Relaxed structures from a DFT study of the Si vacancy at the Si core of the basal 30° Shockley partial in SiC (P63mc)

They can include metastable forms and reference structures, such as a clean host or a free molecule. Learned potentials proposed many of the starting structures, and made any amorphous part.

The defect in the perfect supercell (C448Si447, charge +2), relaxed in r2SCAN:
895
Lattice="18.6574 -20.1532 -1.5388 18.6574 20.1532 1.5388 0 0 12.3107" pbc="T T T"
Si 17.759 -17.602 0
C 17.769 -15.724 0.001
Si 15.988 -15.102 0.001
Si 21.325 -15.097 0
C 15.991 -13.22 0.001
C 21.322 -13.217 0
Si 14.212 -12.589 0.001
Si 19.545 -12.584 0.001
Si 24.877 -12.59 0
C 14.213 -10.697 0.001
C 19.545 -10.694 0.001
C 24.877 -10.697 0
Si 10.659 -10.076 0.001
Si 15.99 -10.071 0.001
Si 21.323 -10.069 0
Si 26.654 -10.074 0
C 10.656 -8.186 0.001
C 15.989 -8.184 0.001
C 21.323 -8.184 0.001
C 26.656 -8.186 0
Si 7.104 -7.559 0.001
Si 12.434 -7.555 0.001
Si 17.767 -7.552 0.001
Si 23.1 -7.553 0
Si 28.432 -7.556 0
C 7.091 -5.659 0.003
C 12.429 -5.66 0.001
C 17.765 -5.659 0.001
C 23.101 -5.66 0
C 28.436 -5.661 0
Si 5.317 -5.042 -0.001
Si 10.653 -5.038 0.001
Si 15.987 -5.036 0.001
Si 21.322 -5.036 0
Si 26.656 -5.037 0
Si 31.985 -5.042 0.001
C 31.997 -3.151 0.002
C 5.267 -3.149 0.022
C 10.645 -3.148 0.002
C 15.986 -3.148 0.001
C 21.324 -3.148 0
C 26.661 -3.149 0
Si 3.476 -2.532 0.005
Si 8.87 -2.518 0.003
Si 14.209 -2.518 0.001
Si 19.545 -2.518 0
Si 24.88 -2.518 0
Si 30.213 -2.519 0
C 3.498 -0.632 0.018
C 8.87 -0.624 0.002
C 14.208 -0.624 0.001
C 19.545 -0.624 0
C 24.882 -0.624 0
C 30.219 -0.624 0.001
C 35.582 -0.632 0.032
Si 5.319 0.005 0.011
Si 10.654 0 0.001
Si 15.988 -0.001 0
Si 21.323 -0.002 0
Si 26.658 -0.001 0
Si 31.989 0.003 0.002
C 18.665 -18.238 1.53
Si 20.44 -17.6 1.549
C 15.106 -15.736 1.539
C 20.435 -15.723 1.54
Si 18.657 -15.097 1.541
C 13.327 -13.224 1.539
C 18.657 -13.218 1.54
C 23.987 -13.222 1.539
Si 16.878 -12.586 1.54
Si 22.212 -12.585 1.54
C 11.548 -10.699 1.54
C 16.879 -10.696 1.54
C 22.211 -10.695 1.54
Si 13.324 -10.073 1.54
Si 18.656 -10.069 1.54
Si 23.989 -10.071 1.539
C 7.99 -8.187 1.539
C 13.322 -8.186 1.54
C 18.656 -8.184 1.539
C 23.989 -8.185 1.539
C 29.321 -8.188 1.539
Si 9.769 -7.556 1.54
Si 15.1 -7.553 1.54
Si 20.433 -7.552 1.539
Si 25.766 -7.554 1.539
C 9.76 -5.66 1.54
C 15.097 -5.66 1.54
C 20.433 -5.659 1.539
C 25.769 -5.66 1.539
C 31.101 -5.663 1.539
Si 7.985 -5.038 1.54
Si 13.32 -5.037 1.54
Si 18.655 -5.036 1.539
Si 23.99 -5.036 1.539
Si 29.321 -5.039 1.539
C 7.969 -3.148 1.54
C 13.317 -3.148 1.54
C 18.655 -3.148 1.539
C 23.992 -3.148 1.539
C 29.329 -3.149 1.539
Si 6.192 -2.52 1.539
Si 11.54 -2.518 1.54
Si 16.877 -2.518 1.539
Si 22.212 -2.518 1.539
Si 27.547 -2.518 1.539
Si 32.871 -2.52 1.539
C 6.199 -0.626 1.539
C 11.54 -0.624 1.54
C 16.877 -0.624 1.539
C 22.214 -0.624 1.539
C 27.55 -0.624 1.539
C 32.888 -0.625 1.539
Si 7.989 0.002 1.54
Si 13.321 -0.001 1.539
Si 18.656 -0.002 1.539
Si 23.991 -0.001 1.539
Si 29.324 0.001 1.539
Si 34.648 0.012 1.539
Si 2.673 0.066 1.539
C 2.651 1.915 1.539
C 7.986 1.888 1.54
C 13.32 1.888 1.539
C 18.655 1.887 1.539
C 23.991 1.887 1.539
C 29.324 1.888 1.539
C 34.656 1.893 1.539
Si 4.451 2.536 1.539
Si 9.769 2.521 1.539
Si 15.1 2.517 1.539
Si 20.433 2.516 1.539
Si 25.766 2.518 1.539
Si 31.096 2.523 1.539
C 4.439 4.421 1.539
C 9.768 4.414 1.539
C 15.1 4.413 1.539
C 20.433 4.411 1.539
C 25.767 4.413 1.539
C 31.098 4.415 1.54
Si 7.994 5.041 1.539
Si 13.324 5.036 1.539
Si 18.656 5.032 1.539
Si 23.988 5.034 1.539
Si 29.318 5.039 1.54
C 7.994 6.928 1.539
C 13.325 6.926 1.539
C 18.656 6.923 1.539
C 23.988 6.924 1.539
C 29.319 6.927 1.54
Si 16.878 7.55 1.539
Si 22.211 7.549 1.539
Si 11.549 7.557 1.539
Si 27.541 7.557 1.54
C 16.879 9.448 1.539
C 22.21 9.447 1.539
C 11.55 9.452 1.539
C 27.54 9.453 1.54
Si 13.325 10.072 1.539
Si 18.656 10.059 1.538
Si 23.987 10.069 1.54
C 13.328 11.964 1.539
C 18.658 11.954 1.54
C 23.983 11.964 1.541
Si 15.102 12.588 1.539
Si 20.437 12.562 1.534
C 15.108 14.486 1.539
C 20.437 14.466 1.534
Si 18.652 -20.087 1.556
Si 18.671 15.052 1.561
Si 16.925 17.622 1.6
C 18.786 17.022 1.758
C 35.582 -0.632 3.046
Si 17.765 -17.618 3.088
C 17.771 -15.733 3.078
Si 15.99 -15.106 3.078
Si 21.326 -15.1 3.082
C 15.992 -13.223 3.078
C 21.322 -13.219 3.079
Si 14.213 -12.591 3.078
Si 19.546 -12.585 3.079
Si 24.877 -12.59 3.079
C 14.213 -10.698 3.078
C 19.545 -10.695 3.079
C 24.877 -10.697 3.078
Si 10.659 -10.076 3.078
Si 15.99 -10.071 3.079
Si 21.323 -10.069 3.079
Si 26.654 -10.074 3.078
C 10.656 -8.187 3.078
C 15.989 -8.185 3.078
C 21.323 -8.184 3.078
C 26.656 -8.186 3.078
Si 7.103 -7.559 3.078
Si 12.434 -7.555 3.078
Si 17.766 -7.552 3.078
Si 23.1 -7.553 3.078
Si 28.432 -7.556 3.079
C 7.091 -5.659 3.076
C 12.429 -5.66 3.078
C 17.765 -5.659 3.078
C 23.101 -5.66 3.078
C 28.436 -5.661 3.079
Si 5.317 -5.042 3.08
Si 10.653 -5.038 3.078
Si 15.987 -5.036 3.078
Si 21.322 -5.036 3.078
Si 26.656 -5.037 3.079
Si 31.985 -5.042 3.078
C 31.997 -3.151 3.077
C 5.267 -3.149 3.057
C 10.645 -3.148 3.077
C 15.986 -3.148 3.078
C 21.324 -3.148 3.078
C 26.661 -3.149 3.079
Si 3.476 -2.531 3.074
Si 8.87 -2.518 3.076
Si 14.209 -2.518 3.078
Si 19.545 -2.518 3.078
Si 24.88 -2.518 3.078
Si 30.213 -2.519 3.079
C 3.498 -0.632 3.061
C 8.87 -0.624 3.077
C 14.208 -0.624 3.078
C 19.545 -0.624 3.078
C 24.882 -0.624 3.078
C 30.219 -0.624 3.078
Si 5.319 0.005 3.068
Si 10.654 0 3.078
Si 15.988 -0.001 3.078
Si 21.323 -0.002 3.078
Si 26.658 -0.001 3.078
Si 31.989 0.003 3.077
C 5.317 1.888 3.077
C 10.653 1.888 3.078
C 15.988 1.887 3.078
C 21.323 1.887 3.078
C 26.658 1.888 3.078
C 31.991 1.889 3.078
Si 7.105 2.523 3.078
Si 12.434 2.519 3.078
Si 17.766 2.516 3.078
Si 23.1 2.516 3.078
Si 28.432 2.52 3.078
Si 33.758 2.528 3.079
C 7.102 4.415 3.078
C 12.434 4.414 3.078
C 17.766 4.412 3.078
C 23.1 4.412 3.078
C 28.433 4.414 3.078
Si 5.332 5.047 3.08
Si 10.659 5.038 3.078
Si 15.989 5.033 3.078
Si 21.322 5.032 3.078
Si 26.653 5.036 3.078
Si 31.982 5.043 3.079
C 10.659 6.927 3.078
C 15.99 6.924 3.078
C 21.322 6.922 3.078
C 26.654 6.926 3.078
Si 19.545 7.547 3.078
Si 8.884 7.56 3.078
Si 14.213 7.553 3.078
Si 24.876 7.553 3.078
Si 30.205 7.56 3.078
C 14.213 9.449 3.078
C 19.545 9.445 3.078
C 8.884 9.454 3.078
C 24.875 9.451 3.078
Si 10.661 10.076 3.078
Si 15.988 10.064 3.078
Si 21.323 10.058 3.078
Si 26.652 10.075 3.078
C 15.99 11.957 3.078
C 21.32 11.953 3.078
Si 12.438 12.593 3.078
Si 17.763 12.563 3.078
Si 23.094 12.583 3.078
C 17.766 14.466 3.078
C 23.079 14.5 3.078
Si 15.984 15.096 3.078
Si 21.296 15.051 3.078
C 15.992 16.99 3.078
C 21.065 17.022 3.078
C 19.547 17.153 3.078
C 18.786 17.022 4.399
Si 18.652 -20.149 4.614
C 18.663 -18.267 4.612
Si 20.437 -17.623 4.62
C 15.108 -15.739 4.616
C 20.435 -15.735 4.617
Si 18.66 -15.105 4.619
C 13.327 -13.226 4.617
C 18.657 -13.222 4.617
C 23.987 -13.223 4.617
Si 16.879 -12.589 4.618
Si 22.212 -12.586 4.618
C 11.548 -10.7 4.617
C 16.879 -10.697 4.617
C 22.211 -10.696 4.617
Si 13.324 -10.074 4.617
Si 18.656 -10.07 4.617
Si 23.989 -10.071 4.617
C 7.99 -8.188 4.616
C 13.322 -8.186 4.617
C 18.655 -8.184 4.617
C 23.99 -8.185 4.617
C 29.322 -8.187 4.617
Si 9.769 -7.557 4.617
Si 15.1 -7.554 4.617
Si 20.433 -7.552 4.617
Si 25.767 -7.554 4.617
C 9.761 -5.66 4.616
C 15.097 -5.66 4.617
C 20.433 -5.659 4.617
C 25.769 -5.66 4.618
C 31.104 -5.661 4.618
Si 7.986 -5.04 4.616
Si 13.32 -5.037 4.617
Si 18.655 -5.036 4.617
Si 23.99 -5.036 4.617
Si 29.323 -5.039 4.618
C 7.967 -3.149 4.609
C 13.316 -3.149 4.617
C 18.654 -3.148 4.617
C 23.993 -3.148 4.617
C 29.331 -3.149 4.618
Si 6.189 -2.52 4.608
Si 11.54 -2.518 4.616
Si 16.876 -2.518 4.617
Si 22.213 -2.518 4.617
Si 27.548 -2.518 4.618
Si 32.899 -2.519 4.601
C 0.895 -0.632 4.575
C 6.191 -0.625 4.609
C 11.539 -0.624 4.617
C 16.877 -0.624 4.617
C 22.214 -0.624 4.617
C 27.551 -0.624 4.617
C 32.897 -0.625 4.607
Si 2.665 0.013 4.622
Si 7.984 0.001 4.613
Si 13.321 -0.001 4.617
Si 18.656 -0.002 4.617
Si 23.991 -0.001 4.617
Si 29.325 0.001 4.617
Si 34.665 0.004 4.618
C 2.662 1.894 4.615
C 7.986 1.887 4.616
C 13.32 1.888 4.617
C 18.655 1.887 4.617
C 23.991 1.887 4.617
C 29.325 1.888 4.617
C 34.66 1.887 4.611
Si 4.444 2.529 4.62
Si 9.769 2.52 4.617
Si 15.1 2.517 4.617
Si 20.433 2.516 4.617
Si 25.767 2.518 4.617
Si 31.097 2.522 4.617
C 4.44 4.418 4.617
C 9.768 4.414 4.617
C 15.1 4.413 4.617
C 20.433 4.411 4.617
C 25.767 4.413 4.617
C 31.099 4.414 4.617
Si 7.995 5.041 4.618
Si 13.324 5.036 4.617
Si 18.655 5.032 4.617
Si 23.988 5.033 4.617
Si 29.318 5.039 4.617
C 7.994 6.928 4.617
C 13.325 6.926 4.618
C 18.656 6.923 4.617
C 23.988 6.924 4.617
C 29.319 6.927 4.617
Si 16.878 7.55 4.617
Si 22.211 7.549 4.617
Si 11.549 7.557 4.617
Si 27.541 7.557 4.617
C 16.879 9.448 4.617
C 22.21 9.447 4.618
C 11.55 9.452 4.617
C 27.54 9.453 4.617
Si 13.325 10.072 4.617
Si 18.656 10.058 4.618
Si 23.987 10.069 4.616
C 13.328 11.964 4.617
C 18.658 11.954 4.617
C 23.983 11.964 4.616
Si 15.102 12.588 4.618
Si 20.437 12.562 4.622
C 15.108 14.486 4.617
C 20.437 14.466 4.622
Si 18.671 15.052 4.596
Si 16.925 17.622 4.556
C 32.014 -3.147 6.148
C 17.782 14.503 6.145
Si 16 15.113 6.147
C 16.048 17.006 6.123
Si 19.579 17.622 6.098
Si 17.771 -17.629 6.156
C 17.773 -15.739 6.156
Si 15.993 -15.11 6.156
Si 21.325 -15.105 6.156
C 15.993 -13.225 6.156
C 21.322 -13.222 6.156
Si 14.214 -12.592 6.156
Si 19.546 -12.587 6.156
Si 24.878 -12.59 6.156
C 14.214 -10.699 6.156
C 19.545 -10.696 6.156
C 24.877 -10.697 6.156
Si 10.659 -10.076 6.156
Si 15.99 -10.072 6.156
Si 21.323 -10.07 6.156
Si 26.655 -10.074 6.156
C 10.656 -8.187 6.155
C 15.989 -8.185 6.156
C 21.322 -8.184 6.156
C 26.656 -8.186 6.156
Si 7.106 -7.561 6.156
Si 12.434 -7.555 6.156
Si 17.766 -7.553 6.156
Si 23.1 -7.553 6.156
Si 28.433 -7.556 6.156
C 7.101 -5.664 6.156
C 12.429 -5.66 6.155
C 17.765 -5.66 6.156
C 23.101 -5.66 6.156
C 28.438 -5.66 6.157
Si 5.33 -5.045 6.158
Si 10.653 -5.038 6.155
Si 15.987 -5.036 6.156
Si 21.322 -5.036 6.156
Si 26.657 -5.037 6.156
Si 31.994 -5.038 6.153
C 5.319 -3.153 6.155
C 10.645 -3.149 6.153
C 15.985 -3.148 6.156
C 21.323 -3.148 6.156
C 26.663 -3.149 6.157
Si 3.554 -2.522 6.161
Si 8.869 -2.519 6.152
Si 14.207 -2.518 6.156
Si 19.544 -2.518 6.156
Si 24.882 -2.518 6.156
Si 30.224 -2.518 6.152
C 3.543 -0.625 6.152
C 8.867 -0.624 6.153
C 14.207 -0.624 6.156
C 19.545 -0.624 6.156
C 24.883 -0.624 6.156
C 30.224 -0.624 6.153
C 35.548 -0.626 6.151
Si 5.324 0.004 6.156
Si 10.652 0 6.155
Si 15.988 -0.001 6.156
Si 21.323 -0.002 6.156
Si 26.659 -0.001 6.156
Si 31.996 0.001 6.154
C 5.325 1.89 6.156
C 10.653 1.888 6.156
C 15.987 1.887 6.156
C 21.323 1.887 6.156
C 26.658 1.887 6.156
C 31.993 1.887 6.154
Si 7.106 2.524 6.157
Si 12.434 2.519 6.156
Si 17.766 2.516 6.156
Si 23.1 2.517 6.156
Si 28.433 2.519 6.156
Si 33.763 2.523 6.156
C 7.104 4.416 6.156
C 12.434 4.413 6.156
C 17.766 4.412 6.156
C 23.1 4.412 6.156
C 28.433 4.413 6.156
Si 5.332 5.046 6.157
Si 10.659 5.039 6.156
Si 15.989 5.034 6.156
Si 21.322 5.032 6.156
Si 26.654 5.036 6.156
Si 31.984 5.041 6.156
C 10.66 6.927 6.156
C 15.99 6.925 6.157
C 21.322 6.923 6.156
C 26.654 6.926 6.156
Si 19.545 7.549 6.157
Si 8.884 7.56 6.156
Si 14.214 7.555 6.156
Si 24.877 7.553 6.156
Si 30.206 7.559 6.156
C 19.545 9.447 6.157
C 8.885 9.454 6.156
C 14.216 9.453 6.156
C 24.875 9.451 6.155
Si 10.662 10.077 6.156
Si 15.992 10.07 6.156
Si 21.324 10.062 6.158
Si 26.652 10.074 6.155
C 15.996 11.967 6.155
C 21.323 11.955 6.159
Si 12.439 12.595 6.157
Si 17.772 12.585 6.153
Si 23.1 12.585 6.158
C 23.096 14.484 6.157
Si 21.328 15.094 6.165
C 21.323 16.989 6.163
Si 18.652 -20.149 7.698
C 18.663 -18.267 7.699
Si 20.437 -17.623 7.692
C 15.108 -15.739 7.696
C 20.435 -15.735 7.695
Si 18.66 -15.105 7.693
C 13.327 -13.226 7.695
C 18.657 -13.222 7.695
C 23.987 -13.223 7.695
Si 16.879 -12.589 7.694
Si 22.212 -12.586 7.694
C 11.548 -10.7 7.695
C 16.879 -10.697 7.695
C 22.211 -10.696 7.694
Si 13.324 -10.074 7.695
Si 18.656 -10.07 7.694
Si 23.989 -10.071 7.694
C 7.992 -8.189 7.695
C 13.322 -8.186 7.695
C 18.655 -8.184 7.695
C 23.99 -8.185 7.695
C 29.324 -8.186 7.695
Si 9.77 -7.558 7.695
Si 15.1 -7.554 7.695
Si 20.433 -7.552 7.695
Si 25.767 -7.554 7.695
C 9.765 -5.662 7.695
C 15.096 -5.66 7.695
C 20.433 -5.659 7.695
C 25.769 -5.66 7.695
C 31.109 -5.658 7.695
Si 7.992 -5.041 7.695
Si 13.319 -5.037 7.695
Si 18.654 -5.036 7.695
Si 23.99 -5.036 7.695
Si 29.327 -5.038 7.695
C 7.983 -3.151 7.695
C 13.314 -3.149 7.695
C 18.654 -3.148 7.695
C 23.992 -3.149 7.695
C 29.34 -3.148 7.695
Si 6.214 -2.52 7.695
Si 11.537 -2.519 7.695
Si 16.876 -2.518 7.695
Si 22.213 -2.518 7.695
Si 27.553 -2.518 7.695
Si 32.89 -2.518 7.695
C 0.89 -0.626 7.695
C 6.206 -0.625 7.695
C 11.536 -0.624 7.695
C 16.876 -0.624 7.695
C 22.214 -0.624 7.695
C 27.555 -0.624 7.695
C 32.887 -0.624 7.695
Si 2.665 0.006 7.695
Si 7.988 0.002 7.695
Si 13.319 -0.001 7.695
Si 18.656 -0.002 7.695
Si 23.991 -0.001 7.695
Si 29.33 -0.001 7.695
Si 34.654 0.003 7.695
C 2.664 1.89 7.695
C 7.988 1.889 7.695
C 13.319 1.888 7.695
C 18.655 1.887 7.695
C 23.991 1.887 7.695
C 29.327 1.887 7.695
C 34.657 1.887 7.695
Si 4.443 2.527 7.695
Si 9.769 2.521 7.695
Si 15.099 2.517 7.695
Si 20.433 2.516 7.695
Si 25.767 2.518 7.695
Si 31.099 2.52 7.695
C 4.441 4.418 7.695
C 9.769 4.415 7.695
C 15.1 4.413 7.695
C 20.433 4.412 7.695
C 25.767 4.413 7.695
C 31.1 4.413 7.695
Si 7.996 5.042 7.695
Si 13.324 5.037 7.695
Si 18.655 5.033 7.695
Si 23.988 5.034 7.695
Si 29.319 5.038 7.695
C 7.995 6.929 7.695
C 13.325 6.927 7.695
C 18.656 6.924 7.695
C 23.989 6.924 7.695
C 29.32 6.926 7.695
Si 22.212 7.55 7.695
Si 11.549 7.558 7.695
Si 16.879 7.553 7.695
Si 27.541 7.557 7.695
C 22.211 9.447 7.696
C 11.551 9.454 7.695
C 16.88 9.452 7.695
C 27.54 9.452 7.694
Si 13.327 10.075 7.695
Si 18.656 10.069 7.695
Si 23.988 10.069 7.695
C 13.332 11.968 7.694
C 18.658 11.966 7.694
C 23.986 11.961 7.695
Si 15.107 12.596 7.694
Si 20.436 12.584 7.697
C 15.119 14.497 7.691
C 20.437 14.484 7.696
Si 18.668 15.112 7.692
C 18.671 17.006 7.656
Si 16.896 17.634 7.684
Si 17.765 -17.618 9.224
C 17.771 -15.733 9.234
Si 15.99 -15.106 9.233
Si 21.326 -15.1 9.23
C 15.992 -13.223 9.234
C 21.322 -13.219 9.233
Si 14.213 -12.591 9.233
Si 19.546 -12.585 9.232
Si 24.877 -12.59 9.233
C 14.213 -10.698 9.234
C 19.545 -10.695 9.233
C 24.877 -10.697 9.233
Si 10.659 -10.076 9.234
Si 15.99 -10.071 9.233
Si 21.323 -10.069 9.233
Si 26.655 -10.074 9.233
C 10.656 -8.187 9.234
C 15.989 -8.185 9.233
C 21.323 -8.184 9.233
C 26.656 -8.186 9.233
Si 7.106 -7.561 9.233
Si 12.434 -7.555 9.234
Si 17.766 -7.552 9.233
Si 23.1 -7.553 9.233
Si 28.433 -7.556 9.233
C 7.101 -5.664 9.234
C 12.429 -5.66 9.234
C 17.765 -5.659 9.233
C 23.101 -5.66 9.233
C 28.438 -5.66 9.232
Si 5.33 -5.045 9.232
Si 10.653 -5.038 9.235
Si 15.987 -5.036 9.233
Si 21.322 -5.036 9.233
Si 26.657 -5.037 9.233
Si 31.994 -5.038 9.236
C 5.319 -3.153 9.234
C 10.645 -3.149 9.236
C 15.985 -3.148 9.233
C 21.323 -3.148 9.233
C 26.663 -3.149 9.232
C 32.014 -3.147 9.241
Si 3.554 -2.522 9.228
Si 8.869 -2.519 9.237
Si 14.207 -2.518 9.234
Si 19.544 -2.518 9.233
Si 24.882 -2.518 9.233
Si 30.224 -2.518 9.237
C 3.543 -0.625 9.237
C 8.867 -0.624 9.237
C 14.207 -0.624 9.233
C 19.545 -0.624 9.233
C 24.883 -0.624 9.233
C 30.224 -0.624 9.236
C 35.548 -0.626 9.238
Si 5.324 0.004 9.233
Si 10.652 0 9.235
Si 15.988 -0.001 9.233
Si 21.323 -0.002 9.233
Si 26.659 -0.001 9.233
Si 31.996 0.001 9.236
C 5.325 1.89 9.234
C 10.653 1.888 9.234
C 15.987 1.887 9.233
C 21.323 1.887 9.233
C 26.659 1.888 9.233
C 31.993 1.887 9.235
Si 7.106 2.524 9.233
Si 12.434 2.519 9.234
Si 17.766 2.517 9.233
Si 23.1 2.517 9.233
Si 28.433 2.519 9.233
Si 33.763 2.523 9.233
C 7.104 4.416 9.233
C 12.434 4.414 9.234
C 17.766 4.412 9.233
C 23.1 4.412 9.233
C 28.433 4.413 9.233
Si 5.332 5.046 9.232
Si 10.659 5.039 9.234
Si 15.989 5.035 9.233
Si 21.322 5.033 9.233
Si 26.654 5.036 9.233
Si 31.984 5.041 9.234
C 10.66 6.928 9.234
C 15.99 6.926 9.234
C 21.322 6.923 9.233
C 26.654 6.926 9.233
Si 8.885 7.56 9.234
Si 14.214 7.556 9.234
Si 19.545 7.551 9.233
Si 24.877 7.553 9.233
Si 30.206 7.559 9.234
C 24.876 9.45 9.233
C 8.886 9.455 9.234
C 14.216 9.454 9.234
C 19.545 9.451 9.233
Si 10.663 10.078 9.234
Si 15.992 10.074 9.233
Si 21.323 10.066 9.233
Si 26.653 10.073 9.234
C 15.996 11.969 9.233
C 21.323 11.959 9.233
Si 12.442 12.597 9.233
Si 17.771 12.594 9.234
Si 23.1 12.587 9.234
C 17.78 14.498 9.234
C 23.097 14.486 9.234
Si 16.002 15.116 9.234
Si 21.327 15.105 9.234
C 16.017 17.007 9.233
C 21.321 16.998 9.234
Si 19.556 17.633 9.233
Si 18.652 -20.088 10.756
C 18.665 -18.238 10.782
Si 20.44 -17.6 10.763
C 15.106 -15.736 10.773
C 20.435 -15.723 10.771
Si 18.657 -15.097 10.771
C 13.327 -13.224 10.773
C 18.657 -13.218 10.772
C 23.987 -13.222 10.772
Si 16.878 -12.586 10.772
Si 22.212 -12.585 10.771
C 11.548 -10.699 10.773
C 16.879 -10.696 10.772
C 22.211 -10.695 10.772
Si 13.324 -10.073 10.772
Si 18.656 -10.069 10.772
Si 23.989 -10.071 10.772
C 7.99 -8.188 10.774
C 13.322 -8.186 10.773
C 18.656 -8.184 10.772
C 23.99 -8.185 10.772
C 29.322 -8.187 10.772
Si 9.769 -7.557 10.773
Si 15.1 -7.553 10.772
Si 20.433 -7.552 10.772
Si 25.767 -7.554 10.772
C 9.761 -5.66 10.774
C 15.097 -5.66 10.773
C 20.433 -5.659 10.772
C 25.769 -5.66 10.772
C 31.104 -5.661 10.772
Si 7.986 -5.04 10.774
Si 13.32 -5.037 10.773
Si 18.655 -5.036 10.772
Si 23.99 -5.036 10.772
Si 29.323 -5.039 10.772
C 7.967 -3.149 10.781
C 13.316 -3.149 10.773
C 18.654 -3.148 10.772
C 23.993 -3.148 10.772
C 29.331 -3.149 10.772
Si 6.189 -2.52 10.781
Si 11.54 -2.518 10.774
Si 16.876 -2.518 10.772
Si 22.213 -2.518 10.772
Si 27.548 -2.518 10.772
Si 32.899 -2.519 10.788
C 0.895 -0.632 10.814
C 6.191 -0.625 10.781
C 11.539 -0.624 10.773
C 16.877 -0.624 10.772
C 22.214 -0.624 10.772
C 27.551 -0.624 10.772
C 32.898 -0.625 10.783
Si 2.665 0.013 10.767
Si 7.984 0.001 10.777
Si 13.321 -0.001 10.773
Si 18.656 -0.002 10.772
Si 23.991 -0.001 10.772
Si 29.325 0.001 10.773
Si 34.665 0.004 10.772
C 2.662 1.893 10.774
C 7.985 1.888 10.773
C 13.32 1.888 10.773
C 18.655 1.887 10.772
C 23.991 1.887 10.772
C 29.325 1.888 10.773
C 34.66 1.887 10.778
Si 4.444 2.529 10.769
Si 9.769 2.52 10.773
Si 15.1 2.518 10.772
Si 20.433 2.516 10.772
Si 25.767 2.518 10.772
Si 31.097 2.522 10.772
C 4.44 4.418 10.772
C 9.768 4.414 10.773
C 15.1 4.413 10.772
C 20.433 4.412 10.772
C 25.767 4.413 10.772
C 31.099 4.414 10.772
Si 7.995 5.041 10.772
Si 13.324 5.037 10.772
Si 18.655 5.033 10.772
Si 23.988 5.034 10.772
Si 29.318 5.039 10.772
C 7.994 6.928 10.773
C 13.325 6.927 10.772
C 18.656 6.924 10.772
C 23.989 6.924 10.772
C 29.319 6.927 10.772
Si 22.212 7.55 10.772
Si 11.549 7.558 10.772
Si 16.879 7.553 10.772
Si 27.541 7.557 10.773
C 22.211 9.447 10.771
C 11.551 9.454 10.773
C 16.88 9.452 10.772
C 27.54 9.453 10.773
Si 13.327 10.075 10.772
Si 18.656 10.069 10.772
Si 23.988 10.069 10.772
C 13.332 11.968 10.773
C 18.658 11.966 10.773
C 23.986 11.961 10.772
Si 15.107 12.596 10.773
Si 20.436 12.584 10.77
C 15.119 14.497 10.776
C 20.437 14.484 10.771
Si 18.668 15.112 10.776
C 18.671 17.006 10.811
Si 16.896 17.634 10.783
C 5.317 1.888 12.313
C 10.653 1.888 12.312
C 15.988 1.888 12.311
C 21.323 1.887 12.311
C 26.658 1.888 12.311
C 31.991 1.889 12.312
Si 7.105 2.523 12.311
Si 12.434 2.519 12.311
Si 17.766 2.516 12.311
Si 23.1 2.517 12.311
Si 28.432 2.52 12.311
Si 33.758 2.528 12.311
C 7.102 4.415 12.311
C 12.434 4.414 12.311
C 17.766 4.412 12.311
C 23.1 4.412 12.311
C 28.433 4.414 12.311
Si 5.332 5.047 12.309
Si 10.659 5.038 12.311
Si 15.989 5.034 12.311
Si 21.322 5.032 12.311
Si 26.653 5.037 12.311
Si 31.982 5.043 12.311
C 10.659 6.927 12.311
C 15.99 6.925 12.311
C 21.322 6.923 12.311
C 26.654 6.926 12.311
Si 19.545 7.549 12.31
Si 8.884 7.56 12.311
Si 14.214 7.555 12.311
Si 24.876 7.553 12.311
Si 30.205 7.56 12.311
C 19.545 9.447 12.31
C 8.885 9.454 12.311
C 14.216 9.453 12.311
C 24.875 9.451 12.312
Si 10.662 10.077 12.311
Si 15.992 10.07 12.311
Si 21.323 10.062 12.309
Si 26.652 10.074 12.312
C 15.996 11.967 12.312
C 21.323 11.955 12.308
Si 12.44 12.595 12.311
Si 17.772 12.585 12.314
Si 23.101 12.585 12.309
C 17.782 14.503 12.322
C 23.096 14.484 12.31
Si 16 15.113 12.32
Si 21.328 15.094 12.302
C 16.048 17.006 12.344
C 21.323 16.989 12.304
Si 19.579 17.622 12.369
